Relaxed surfaces of N2H12ZnGe2C2S3Se (P1)

Miller indices refer to the conventional cell with roughly a = 8.8 Å, b = 10.2 Å, c = 12.0 Å, alpha = 65.8°, beta = 69.9°, gamma = 90.8°. A slab's termination, or an adsorbate's site, needn't be the most stable one. Unless it was free, the lattice is the bulk crystal's, which may come from another functional.

A (101) slab (8 C, 8 Ge, 48 H, 8 N, 12 S, 4 Se and 4 Zn atoms), relaxed in r2SCAN with the first 41 atoms held:
92
Lattice="10.0572 0 0 -4.7324 10.9087 0 0 0 30.2345" pbc="T T F"
H 5.879 7.071 11.435
S 1.927 2.405 11.619
H -1.408 5.18 11.651
Ge -2.591 8.975 11.916
Ge 2.433 10.339 11.9
N -1.257 4.224 11.97
H 5.665 1.455 12.152
C 6.123 7.637 12.332
S 1.905 5.905 12.487
Zn 0.668 3.988 12.704
H 8.104 4.048 12.685
H 5.227 8.138 12.699
Se 9.124 0.359 12.9
Ge 0.396 7.422 12.995
H -1.397 10.905 13.041
H 6.513 6.972 13.102
C -2.108 10.155 13.373
H -3.012 10.642 13.735
Se 1.533 9.331 13.861
H -1.677 9.548 14.166
H -0.356 2.441 14.459
S -1.024 6.76 14.509
N 0.258 3.244 14.592
H 2.361 5.746 14.98
H 1.079 2.878 15.065
H -0.205 3.87 15.254
N 2.218 5.869 15.987
H 2.914 6.53 16.315
Zn 0.288 6.506 16.377
H 2.414 4.994 16.465
H 1.218 8.901 16.547
N 0.668 8.357 17.209
H -0.172 8.908 17.369
S -0.991 4.965 17.485
H 8.23 1.85 17.788
H 6.683 1 18.055
S 1.395 2.379 18.103
H 1.176 8.364 18.098
C 7.606 1.342 18.523
H 6.344 4.561 18.523
H 4.988 3.494 18.979
H 2.689 2.134 7.376
N 2.772 2.153 8.386
H 3.726 2.408 8.621
H 2.639 1.194 8.719
H 2.077 5.579 8.686
H 0.493 5.607 9.077
S -0.655 2.007 9.296
N 1.388 5.192 9.323
Zn 1.311 3.173 9.493
H 3.445 9.65 9.695
H 1.97 8.711 10.062
S -3.293 10.081 10.054
H 1.613 5.556 10.272
C 2.9 9.108 10.469
H 6.478 1.464 10.558
H 5.087 0.379 10.864
H 3.513 8.298 10.853
Ge 0.34 0.908 10.97
S -0.753 7.927 11.072
H -1.439 3.593 11.187
C 5.971 0.848 11.301
H 8.14 0.493 18.938
S 4.012 0.249 19.02
Ge 0.39 4.155 19.033
C 5.898 3.981 19.33
H -4.148 10.204 19.377
S 2 5.53 19.532
H -1.445 7.218 19.481
Ge 2.174 1.192 19.902
Ge 7.125 2.592 19.93
S 1.955 9.137 20.146
H 5.645 4.638 20.16
C -3.903 10.757 20.281
N -1.128 7.158 20.442
H -0.067 0.333 20.667
Zn 0.917 7.176 20.679
H -1.528 6.302 20.82
Se -0.957 3.579 20.906
Ge 0.425 10.53 20.923
H -1.471 7.969 20.97
H -3.498 10.084 21.036
H 3.321 3.117 21.084
C 2.61 2.354 21.386
H 1.695 2.819 21.747
Se 6.274 1.534 21.853
H 3.038 1.729 22.168
S -0.879 9.804 22.455
N 0.99 7.028 22.741
H 0.482 7.866 23.048
H 1.941 7.096 23.085
H 0.565 6.211 23.166

A (101) slab (8 C, 8 Ge, 48 H, 8 N, 12 S, 4 Se and 4 Zn atoms), relaxed in r2SCAN with the first 41 atoms held:
92
Lattice="10.0572 0 0 -4.7324 10.9087 0 0 0 30.2345" pbc="T T F"
H 5.879 7.071 11.435
S 1.927 2.405 11.619
H -1.408 5.18 11.651
Ge -2.591 8.975 11.916
Ge 2.433 10.339 11.9
N -1.257 4.224 11.97
H 5.665 1.455 12.152
C 6.123 7.637 12.332
S 1.905 5.905 12.487
Zn 0.668 3.988 12.704
H 8.104 4.048 12.685
H 5.227 8.138 12.699
Se 9.124 0.359 12.9
Ge 0.396 7.422 12.995
H -1.397 10.905 13.041
H 6.513 6.972 13.102
C -2.108 10.155 13.373
H -3.012 10.642 13.735
Se 1.533 9.331 13.861
H -1.677 9.548 14.166
H -0.356 2.441 14.459
S -1.024 6.76 14.509
N 0.258 3.244 14.592
H 2.361 5.746 14.98
H 1.079 2.878 15.065
H -0.205 3.87 15.254
N 2.218 5.869 15.987
H 2.914 6.53 16.315
Zn 0.288 6.506 16.377
H 2.414 4.994 16.465
H 1.218 8.901 16.547
N 0.668 8.357 17.209
H -0.172 8.908 17.369
S -0.991 4.965 17.485
H 8.23 1.85 17.788
H 6.683 1 18.055
S 1.395 2.379 18.103
H 1.176 8.364 18.098
C 7.606 1.342 18.523
H 6.344 4.561 18.523
H 4.988 3.494 18.979
H 2.697 2.131 7.378
N 2.781 2.152 8.388
H 3.734 2.409 8.621
H 2.649 1.194 8.722
H 2.082 5.579 8.684
H 0.498 5.604 9.071
S -0.65 2.012 9.283
N 1.393 5.192 9.319
Zn 1.317 3.172 9.492
H 3.449 9.647 9.699
H 1.969 8.713 10.059
S -3.284 10.077 10.05
H 1.615 5.558 10.268
C 2.899 9.107 10.47
H 6.476 1.462 10.557
H 5.085 0.378 10.866
H 3.508 8.294 10.855
Ge 0.34 0.907 10.962
S -0.752 7.924 11.075
H -1.438 3.593 11.187
C 5.97 0.847 11.302
H 8.14 0.493 18.939
S 4.006 0.245 19.029
Ge 0.388 4.156 19.032
C 5.898 3.982 19.33
H -4.153 10.207 19.39
S 1.996 5.533 19.534
H -1.451 7.24 19.454
Ge 2.169 1.197 19.906
Ge 7.126 2.593 19.93
H 5.645 4.638 20.16
S 1.952 9.136 20.161
C -3.909 10.766 20.292
N -1.14 7.17 20.417
H -0.073 0.345 20.674
Zn 0.905 7.177 20.674
H -1.544 6.311 20.785
Se -0.958 3.582 20.907
H -1.486 7.976 20.949
Ge 0.422 10.533 20.93
H 3.32 3.125 21.083
H -3.506 10.097 21.051
C 2.61 2.361 21.387
H 1.696 2.826 21.751
Se 6.273 1.537 21.855
H 3.041 1.737 22.169
S -0.885 9.809 22.462
N 0.941 6.999 22.735
H 0.445 7.842 23.047
H 0.489 6.184 23.134
H 1.886 7.039 23.1

A (111) slab (8 C, 8 Ge, 48 H, 8 N, 12 S, 4 Se and 4 Zn atoms), relaxed in r2SCAN with the first 37 atoms held:
92
Lattice="11.891 0 0 -4.9565 11.305 0 0 0 28.3289" pbc="T T F"
Se 7.304 8.001 11.275
H -0.828 3.295 11.388
H 2.693 9.933 11.445
H 3.515 8.529 11.501
N 3.63 9.537 11.499
H 0.198 8.025 11.585
Ge -1.259 10.045 11.933
H 8.688 1.422 12.034
S 5.406 0.204 12.256
S 11.523 0.03 12.808
Zn 4.613 10.196 13.201
H 5.624 7.855 13.338
H -2.956 8.952 13.413
H 5.745 2.949 13.507
C -2.15 9.657 13.608
H 2.782 1.897 13.76
H -2.555 10.563 14.048
N 5.132 8.385 14.057
S 1.396 8.601 14.157
Ge 1.354 10.778 14.199
H -1.422 9.204 14.277
S 8.302 0.384 14.393
H 4.373 7.79 14.4
C 5.798 3.311 14.534
H 2.343 3.398 14.621
H 5.581 4.378 14.564
C 2.692 2.373 14.737
H 5.794 8.478 14.822
H 6.789 3.124 14.939
H 1.991 1.805 15.346
Ge 4.445 2.387 15.572
S 3.056 6.009 15.772
Se 5.012 0.131 16.087
Zn 2.151 8.055 16.256
H 3.673 10.173 16.404
H 8.815 4.03 16.562
S 6.378 6.39 17.03
H -2.884 7.339 7.125
H 6.212 5.625 7.643
H -3.74 8.74 7.815
C -3.106 7.883 8.044
H 5.552 7.144 8.299
C 6.089 6.228 8.543
H -2.176 8.228 8.486
S 6.059 10.757 9.193
H 5.529 5.654 9.278
Ge 7.854 6.67 9.251
H -0.471 3.481 9.827
H -0.154 8.824 10.028
Se 9.061 4.93 10.066
Zn 10.533 1.13 10.53
S -2.548 11.229 10.526
H 7.913 1.18 10.615
N -0.35 2.85 10.617
H 4.15 9.776 10.649
H 0.633 2.746 10.84
H -1.379 7.792 10.81
H 8.512 2.679 10.932
Ge 7.351 10.279 10.925
N 8.689 1.668 11.048
C -0.57 8.504 10.982
H -0.274 7.668 17.113
N 3.455 9.433 17.08
H 7.585 2.965 17.277
H 1.105 4.935 17.274
H 4.317 8.991 17.385
C 8.378 3.679 17.495
Ge 4.329 5.586 17.497
N 0.505 8.199 17.493
H 0.192 9.169 17.482
Se 4.385 3.211 17.831
H 1.771 3.628 17.946
H 3.063 9.887 17.898
H 9.134 3.204 18.118
N 1.098 4.377 18.127
H 0.18 3.96 18.259
Ge 7.613 5.176 18.457
H 0.592 7.92 18.473
S -2.648 6.729 18.869
S 3.723 6.561 19.363
Zn 1.833 5.422 19.763
H 5.992 4.104 20.075
C 6.806 4.818 20.181
Ge -1.313 5.67 20.222
H 6.426 5.744 20.604
S -1.473 3.66 20.691
S 0.334 6.919 20.74
H 2.491 3.046 20.756
H 7.585 4.394 20.813
N 1.943 3.833 21.087
H 0.979 3.523 21.241
H 2.326 4.12 21.98
